Relaxed structures: amorphous In56Ga29W15 oxide

A learned potential made each cell by melting and quenching, and DFT then relaxed it at 0 K.

A cell of the glass, with its volume free (Ga11In21O63W5), relaxed in r2SCAN+rVV10:
100
Lattice="10.8522 0 0 0 10.8522 0 0 0 10.8522" pbc="T T T"
O 7.093 1.996 0.017
Ga 10.21 4.315 0.053
O 5.307 5.994 0.082
O 0.162 8.224 0.074
O 4.209 0.802 0.205
O 5.614 8.71 0.175
In 8.93 9.167 0.596
In 2.625 10.412 0.825
O 0.043 2.692 0.922
O 5.197 3.618 0.914
O 8.495 4.722 1.014
W 1.242 7.183 1.006
O 0.362 5.52 1.168
O 7.154 10.234 1.3
Ga 4.572 1.968 1.495
O 7.844 7.429 1.555
O 2.542 8.451 1.56
In 7.279 3.182 1.787
In 10.153 1.078 1.886
In 4.612 5.347 2.099
W 5.993 9.03 2.099
O 1.334 0.239 2.354
O 9.639 9.988 2.448
O 4.547 10.027 2.474
O 2.671 6.067 2.62
O 5.14 7.368 2.646
O 3.251 2.524 2.68
Ga 8.232 5.96 2.687
O 0.446 7.439 2.727
O 5.865 1.864 2.86
O 6.616 4.908 2.85
O 8.5 1.879 2.958
In 0.606 5.349 3.293
Ga 1.827 1.654 3.446
O 9.5 4.818 3.563
In 3.328 7.893 3.628
In 0.235 9.322 3.733
O 6.91 9.256 3.664
In 7.213 0.409 3.886
O 0.181 2.056 4.15
O 4.459 4.655 4.407
O 7.77 6.697 4.416
In 4.583 2.503 4.5
O 2.152 9.293 4.557
In 9.194 3.006 4.68
O 1.561 4.245 4.664
In 6.445 5.208 4.97
O 2.734 1.475 5.118
O 10.544 7.757 5.154
O 5.567 0.705 5.316
O 7.219 3.348 5.325
O 4.67 8.693 5.392
Ga 2.985 5.024 5.493
O 10.69 10.6 5.542
O 8.222 0.893 5.75
O 2.974 6.855 5.729
Ga 8.802 7.416 5.725
In 3.687 10.55 5.761
In 1.021 2.698 6.164
O 8.159 9.133 6.239
Ga 6.637 1.926 6.498
O 4.963 2.889 6.604
O 9.984 3.463 6.566
O 5.803 6.379 6.565
In 1.204 8.058 6.55
W 9.415 10.359 6.755
W 4.621 7.639 6.919
O 2.547 4.056 7.018
O 8.827 6.371 7.228
O 2.619 9.432 7.216
O 10.325 9.019 7.711
O 1.782 1.644 7.867
Ga 3.639 2.532 7.866
In 8.697 4.324 8.042
O 4.139 0.653 8.122
O 9.566 0.72 8.11
O 7.442 2.406 8.081
O 0.773 6.746 8.088
O 5.389 8.716 8.091
O 3.656 6.708 8.252
Ga 9.859 7.228 8.628
Ga 2.456 10.664 8.616
In 2.112 5.257 8.767
O 7.148 10.82 8.952
O 6.894 4.856 9.162
O 3.803 3.725 9.286
W 8.162 1.345 9.586
O 9.367 2.865 9.589
O 9.516 5.597 9.627
In 0.534 1.996 9.693
O 0.839 4 9.663
O 8.528 8.073 9.724
In 5.278 10.389 9.663
O 3.331 9.429 9.863
Ga 5.351 4.337 9.982
O 1.367 0.193 10.089
In 4.13 7.537 10.182
In 7.611 6.322 10.523
O 2.416 6.404 10.629
O 9.338 0.4 10.738

A cell of the glass, with its volume free (Ga10In20O63W6), relaxed in r2SCAN+rVV10:
99
Lattice="11.0005 0 0 0 11.0005 0 0 0 11.0005" pbc="T T T"
O 5.065 8.581 0.085
In 9.161 0.603 0.165
W 5.796 5.117 0.219
O 7.405 1.737 0.358
O 7.431 10.03 0.358
In 3.225 0.503 0.857
O 7.435 5.33 0.944
In 0.227 7.12 0.888
In 1.672 4.075 1.256
O 9.98 5.578 1.33
O 1.966 6.164 1.343
W 6.113 9.274 1.281
O 4.789 5.91 1.427
O 5.184 10.903 1.561
Ga 0.204 10.327 1.661
Ga 7.229 2.311 2.117
O 6.94 7.829 2.143
O 9.731 0.315 2.177
O 0.104 8.607 2.266
O 1.813 10.89 2.291
O 8.726 3.392 2.391
O 5.933 3.568 2.407
O 0.687 2.721 2.529
In 8.436 5.551 2.739
O 3.007 4.192 2.815
In 3.248 6.255 2.942
O 3.748 1.406 2.999
Ga 4.39 3.125 3.236
O 5.519 9.359 3.317
O 7.111 0.947 3.375
Ga 10.227 3.309 3.466
Ga 5.308 0.291 3.617
In 1.602 1.281 3.789
O 10.123 5.102 4.007
O 8.232 9.186 4.114
In 9.057 0.256 4.181
W 6.783 8.191 4.172
In 0.803 8.653 4.186
O 7.311 6.379 4.293
O 1.728 6.708 4.405
O 4.637 6.867 4.398
O 0.125 10.614 4.646
O 10.062 2.102 4.826
O 4.388 3.416 5.066
O 10.315 7.542 5.158
O 5.054 0.416 5.401
In 5.57 5.249 5.42
O 0.83 4.167 5.616
O 2.294 9.213 5.558
W 10.843 5.891 5.653
O 1.741 1.665 5.818
O 6.247 8.499 5.83
O 6.881 3.727 5.977
In 3.032 7.364 6.045
O 8.259 0.181 6.197
In 5.637 2.057 6.383
Ga 10.979 2.61 6.469
In 2.724 3.536 6.479
O 3.654 5.444 6.643
O 9.455 5.46 6.636
In 1.204 10.679 6.577
O 1.055 6.45 7.03
O 10.626 0.846 7.425
O 9.244 2.868 7.417
O 6.146 6.018 7.37
W 8.753 1.053 7.658
In 7.794 4.508 7.665
O 4.139 2.693 7.79
In 6.191 8.146 7.872
O 1.056 3.231 8.024
O 4.025 7.777 8.025
O 6.98 1.759 8.059
O 8.152 7.92 8.314
O 10.678 9.096 8.31
Ga 4.423 5.874 8.353
O 2.102 10.368 8.371
O 5.813 10.009 8.681
In 1.25 5.663 8.971
O 10.002 5.977 9.105
W 9.712 7.792 9.146
O 8.568 0.043 9.151
In 3.883 9.702 9.242
O 3.16 4.843 9.284
Ga 3.763 2.813 9.592
Ga 0.676 2.675 9.739
O 7.546 4.37 9.659
Ga 1.061 9.563 9.707
In 6.374 0.706 9.846
O 5.558 6.264 9.864
O 0.874 7.607 9.932
O 4.322 0.959 10.055
O 9.983 2.347 10.308
O 0.545 4.42 10.52
O 2.26 2.38 10.789
O 5.048 3.524 10.759
In 9.266 4.367 10.765
O 9.415 8.159 10.842
O 10.996 10.59 10.848
O 2.592 9.731 10.863

A cell of the glass, with its volume free (Ga11In21O63W5), relaxed in r2SCAN+rVV10:
100
Lattice="11.0367 0 0 0 11.0367 0 0 0 11.0367" pbc="T T T"
O 1.083 6.897 0.166
In 6.055 8.539 0.163
O 2.193 4.479 0.319
O 2.596 1.476 0.456
In 4.284 4.818 0.777
Ga 6.613 0.988 1.014
O 7.61 10.406 1
Ga 10.596 7.758 1.101
O 6.395 5.221 1.181
In 2.754 8.084 1.162
O 7.683 2.449 1.261
O 9.683 6.135 1.268
O 4.603 8.989 1.556
O 7.239 7.819 1.711
O 4.771 3.272 2.027
O 3.646 6.386 1.992
In 3.634 1.602 2.263
Ga 6.699 3.585 2.357
O 0.974 8.22 2.444
O 9.722 8.977 2.37
O 5.55 0.621 2.502
Ga 7.946 9.323 2.524
O 10.904 3.242 2.943
In 9.885 4.98 2.935
In 6.491 6.472 3.046
O 2.861 10.781 2.954
O 7.887 4.881 3.313
In 4.683 9.833 3.477
O 2.208 2.197 3.853
O 1.615 5.005 3.893
O 0.135 10.663 3.9
W 10.885 8.569 4.02
O 6.939 9.819 3.991
O 6.519 2.834 4.086
In 3.321 6.16 4.095
O 10.235 6.877 4.133
O 5.233 5.35 4.215
Ga 1.781 0.35 4.289
In 6.627 0.858 4.457
W 0.92 3.419 4.48
O 4.103 8.135 4.516
O 7.415 7.268 4.742
O 9.452 9.28 5.082
O 4.838 0.182 5.194
O 10.097 4.418 5.159
O 1.168 8.605 5.225
Ga 10.014 0.169 5.298
O 8.46 1.138 5.303
O 10.966 1.94 5.341
Ga 5.896 4.033 5.339
In 8.617 5.844 5.546
In 7.462 8.867 6.042
O 2.167 0.412 6.086
O 4.398 3.326 6.09
O 1.507 3.66 6.235
O 3.2 6.25 6.212
In 9.079 2.883 6.255
O 7.455 4.256 6.393
Ga 4.043 7.887 6.352
In 3.991 1.344 6.669
O 10.617 10.963 7.001
O 5.758 8.029 7.087
O 6.894 10.68 7.071
O 8.718 7.138 7.208
In 1.195 9.726 7.164
In 3.156 4.533 7.369
In 0.848 1.728 7.455
O 3.015 8.841 7.544
O 10.112 2.695 8.043
O 0.266 7.979 8.02
O 5.915 2.1 8.1
O 5.295 5.309 8.057
O 2.84 2.5 8.153
O 4.413 0.006 8.531
O 8.901 9.347 8.546
Ga 5.783 6.999 8.624
W 6.394 0.303 8.682
W 9.698 7.718 8.671
O 1.602 0.147 8.762
O 1.58 5.164 8.816
Ga 6.113 3.839 8.876
Ga 3.549 9.425 9.195
O 7.985 0.973 9.399
O 9.957 6.151 9.646
O 6.535 9.798 9.615
O 7.773 4.026 9.669
O 7.202 7.15 9.834
O 4.533 7.894 9.797
In 3.808 1.889 9.886
In 9.288 2.56 9.973
O 4.679 3.768 10.084
W 0.861 5.196 10.429
In 8.962 10.364 10.4
O 5.574 0.984 10.555
O 10.002 8.574 10.591
O 2.403 9.477 10.683
In 1.194 0.153 10.764
O 10.312 0.83 10.832
O 10.663 3.915 10.772
In 8.114 5.647 10.958

A cell of the glass, with its volume free (Ga10In20O63W6), relaxed in r2SCAN+rVV10:
99
Lattice="10.8818 0 0 0 10.8818 0 0 0 10.8818" pbc="T T T"
O 6.265 9.987 0.048
O 3.171 0.116 0.089
O 5.793 2.01 0.147
In 3.026 6.764 0.103
O 0.991 1.705 0.219
O 9.168 5.08 0.321
Ga 10.787 5.932 0.429
O 4.364 5.197 0.693
O 6.997 4.203 0.761
O 1.572 5.293 0.893
O 9.428 2.546 1.038
O 7.316 7.083 1.047
O 4.892 7.919 0.967
O 3.554 2.691 1.182
W 2.303 1.15 1.272
O 9.573 9.814 1.685
W 8.436 3.748 1.838
O 10.533 7.132 1.822
O 2.297 7.936 1.883
Ga 0.527 9.071 1.874
In 5.627 1.775 2.202
O 1.541 10.669 2.248
In 2.48 4.117 2.394
In 5.317 6.165 2.389
O 7.181 0.248 2.52
In 3.805 9.223 2.578
O 4.087 0.408 2.657
In 8.633 6.745 2.673
O 1.769 2.247 2.911
O 7.497 2.772 3.049
O 9.551 4.683 2.951
W 8.672 10.487 3.192
O 7.021 5.408 3.258
In 1.208 6.882 3.406
O 9.857 0.916 3.478
O 3.724 5.284 3.519
O 8.17 8.593 3.456
O 5.086 7.902 3.58
O 0.387 8.814 3.782
O 0.974 4.873 4
O 5.088 2.414 4.104
In 0.785 1.467 4.553
O 9.798 6.683 4.583
Ga 4.13 0.811 4.671
O 3.35 9.797 4.68
In 6.575 3.842 4.77
W 10.312 4.927 5.12
O 8.395 10.36 5.096
O 2.11 7.061 5.266
O 10.587 3.049 5.424
In 8.681 8.263 5.471
In 5.127 8.686 5.477
In 1.586 9.098 5.543
O 2.721 1.657 5.614
O 8.549 4.586 5.556
In 3.461 5.53 5.607
O 5.523 10.739 5.572
O 0.481 10.815 5.901
O 5.42 4.976 6.075
O 7.217 2.632 6.446
O 6.893 7.893 6.39
In 7.187 0.488 6.528
O 10.823 5.494 6.742
O 2.384 4.04 6.805
O 4.296 7.298 6.886
O 4.754 2.305 7.117
In 9.248 2.993 7.129
O 9.752 8.715 7.193
O 9.042 0.918 7.37
Ga 10.325 10.517 7.357
W 3.044 2.363 7.503
In 6.143 6.257 7.531
O 1.733 8.861 7.619
Ga 6.354 2.743 8.138
O 2.422 0.826 8.175
Ga 3.002 7.652 8.158
In 1.188 4.858 8.433
O 6.369 0.885 8.473
O 0.054 3.131 8.477
O 8.004 5.815 8.469
In 9.404 7.313 8.659
O 2.821 5.976 8.944
O 8.223 3.036 9.058
O 10.772 10.807 9.135
O 3.306 3.149 9.184
O 5.859 4.239 9.151
O 5.898 7.418 9.325
O 0.109 6.361 9.521
In 1.882 10.048 9.48
O 3.249 8.478 9.79
In 10.052 1.912 9.921
Ga 7.722 4.634 9.919
O 8.374 8.558 10.016
Ga 6.835 0.715 10.212
O 8.618 0.511 10.505
Ga 4.602 3.584 10.559
Ga 9.639 9.845 10.591
W 6.439 8.206 10.81
O 0.467 9.093 10.874

A cell of the glass, with its volume free (Ga11In21O63W5), relaxed in r2SCAN+rVV10:
100
Lattice="11.0387 0 0 0 11.0387 0 0 0 11.0387" pbc="T T T"
O 4.628 7.29 0.134
In 0.073 7.534 0.092
Ga 5.032 2.55 0.329
O 9.257 4.33 0.263
O 10.347 9.479 0.593
In 3.177 10.147 0.775
In 6.637 10.633 0.799
O 7.189 5.907 1.046
O 10.981 1.329 1.055
O 6.404 1.704 1.179
O 3.401 2.222 1.241
O 1.497 3.795 1.413
In 5.107 5.804 1.471
O 10.123 6.498 1.612
W 8.718 5.276 1.66
O 8.597 0.116 1.845
W 10.378 10.846 1.763
O 1.424 10.359 2.031
O 4.742 10.553 2.066
O 6.918 8.962 2.243
W 2.938 3.664 2.451
O 4.937 3.803 2.496
O 3.138 5.527 2.45
O 8.302 3.925 2.817
In 6.616 2.61 3.059
O 2.817 8.097 3.119
O 5.282 7.009 3.244
O 8.018 6.548 3.357
Ga 1.665 9.523 3.611
O 10.485 10.519 3.59
W 6.805 8.033 3.699
Ga 4.812 10.813 3.862
O 2.218 3.168 4.02
O 6.718 0.794 4.17
W 3.271 6.683 4.246
O 4.396 1.506 4.463
O 8.486 8.818 4.515
In 8.562 0.017 4.607
O 1.635 6.098 4.633
O 2.939 10.508 4.608
O 5.79 9.349 4.661
O 4.188 5.218 4.93
O 10.049 4.627 5.071
O 0.882 8.808 5.136
O 9.554 1.701 5.219
O 6.617 3.338 5.196
In 8.806 6.237 5.209
In 0.971 4.313 5.539
Ga 10.146 8.955 5.538
O 6.619 7.055 5.59
In 2.595 1.387 5.67
O 3.72 7.72 5.694
Ga 5.633 1.829 5.824
In 8.672 3.325 5.993
In 5.829 5.128 6.141
O 1.013 2.475 6.413
In 2.61 9.384 6.443
O 9.925 7.373 6.522
O 9.51 10.374 6.454
O 7.867 5.153 6.818
In 5.723 8.562 6.781
O 4.06 2.302 6.856
In 10.638 1.017 7.081
O 4.492 10.25 7.069
O 1.584 0.025 7.195
O 6.592 1.163 7.237
O 1.508 5.228 7.363
O 9.198 2.459 7.913
In 0.392 6.909 7.931
O 7.505 8.683 7.909
O 5.141 4.596 8.05
O 1.862 8.387 8.119
In 8.466 6.817 8.247
Ga 4.058 3.13 8.46
O 9.973 5.386 8.624
O 4.834 7.806 8.555
Ga 7.559 1.858 8.653
In 5.26 0.064 8.775
O 10.387 0.019 9.023
Ga 1.252 4.483 9.048
In 1.172 10.156 9.213
O 10.121 8.029 9.288
In 8.749 9.79 9.255
Ga 9.451 3.814 9.437
O 7.554 3.506 9.491
O 5.028 1.976 9.578
O 2.691 3.477 9.579
Ga 6.236 4.801 9.553
O 6.98 6.431 9.581
O 7.348 0.352 9.663
O 0.134 3.157 9.668
In 3.133 7.394 9.678
O 1.376 6.182 9.924
Ga 6.003 8.044 10.071
O 2.363 0.402 10.315
O 4.935 9.96 10.476
O 7.466 8.972 10.738
O 1.888 8.713 10.799
In 1.509 2.182 10.939
O 5.112 4.362 10.938

A cell of the glass, with its volume free (Ga10In20O63W6), relaxed in r2SCAN+rVV10:
99
Lattice="11.0322 0 0 0 11.0322 0 0 0 11.0322" pbc="T T T"
In 4.903 8.169 0.03
O 10.596 10.003 0.004
In 8.252 2.457 0.066
In 3.577 4.743 0.346
O 7.018 0.75 0.523
O 10.747 7.243 0.489
O 1.755 0.564 0.606
O 1.973 3.334 0.68
W 9.706 8.688 0.729
O 2.739 8.725 0.872
In 3.549 10.724 1.12
O 10.756 1.91 1.187
In 6.661 4.935 1.185
O 2.341 6.098 1.34
O 5.698 6.819 1.325
O 10.834 4.657 1.556
W 1.397 2.045 1.912
O 7.99 3.44 1.941
O 4.821 4.067 1.889
O 8.707 9.339 2.138
O 5.24 9.833 2.057
O 3.338 1.524 2.174
In 7.061 10.779 2.33
O 8.035 6.109 2.382
Ga 2.001 8.526 2.586
O 0.143 8.916 2.576
Ga 9.399 4.846 2.691
In 1.258 5.37 2.927
Ga 4.603 2.617 2.962
O 8.582 0.781 3.269
In 6.471 7.128 3.304
O 2.947 9.935 3.33
In 10.241 10.682 3.347
O 0.947 0.742 3.37
O 6.111 1.614 3.418
O 1.544 3.209 3.376
Ga 7.934 2.485 3.579
O 9.55 3.403 3.915
O 10.459 5.919 3.896
Ga 4.784 9.615 3.924
O 1.784 7.343 4.01
O 4.654 7.78 4.079
O 6.773 9.246 4.05
O 2.981 4.982 4.373
O 5.97 5.215 4.356
In 10.753 7.795 4.549
O 3.825 2.46 4.702
In 2.388 0.213 4.91
O 9.588 9.481 4.954
O 7.319 3.018 5.319
In 3.477 6.767 5.321
O 4.453 10.843 5.311
W 2.391 3.568 5.442
Ga 7.834 9.632 5.52
In 5.729 1.481 5.681
O 0.726 4.337 5.79
In 9.615 3.809 5.881
O 8.116 5.451 5.915
W 6.477 4.719 6.035
O 1.219 9.851 6.038
O 1.693 1.83 6.101
O 7.358 0.228 6.207
O 5.172 5.986 6.664
O 10.932 7.656 6.663
O 9.841 1.884 6.81
O 7.405 8.36 6.825
O 5.465 3.24 6.875
O 3.045 4.087 6.964
O 2.516 6.767 7.114
In 0.658 5.869 7.486
Ga 0.49 1.835 7.56
W 0.295 9.332 7.559
O 10.081 4.62 7.739
In 8.404 0.756 7.935
O 9.56 9.654 7.9
O 7.059 4.592 8.083
O 0.694 0.074 8.258
In 3.874 5.731 8.308
W 7.677 8.31 8.619
O 8.873 6.93 8.718
O 6.407 1.541 8.783
Ga 8.663 5.08 8.811
Ga 5.857 3.337 8.904
O 1.075 8.54 8.947
O 7.302 10.125 8.959
O 0.789 2.587 9.22
O 6.174 7.628 9.24
O 4.22 4.075 9.487
O 1.268 5.593 9.476
O 9.259 1.266 9.742
Ga 6.202 0.168 10.018
O 3.709 6.742 10.122
In 0.21 0.81 10.247
O 9.174 4.301 10.383
O 4.718 10.184 10.421
O 6.586 3.648 10.621
In 0.208 4.173 10.578
O 8.349 8.484 10.623
In 1.692 7.288 10.664
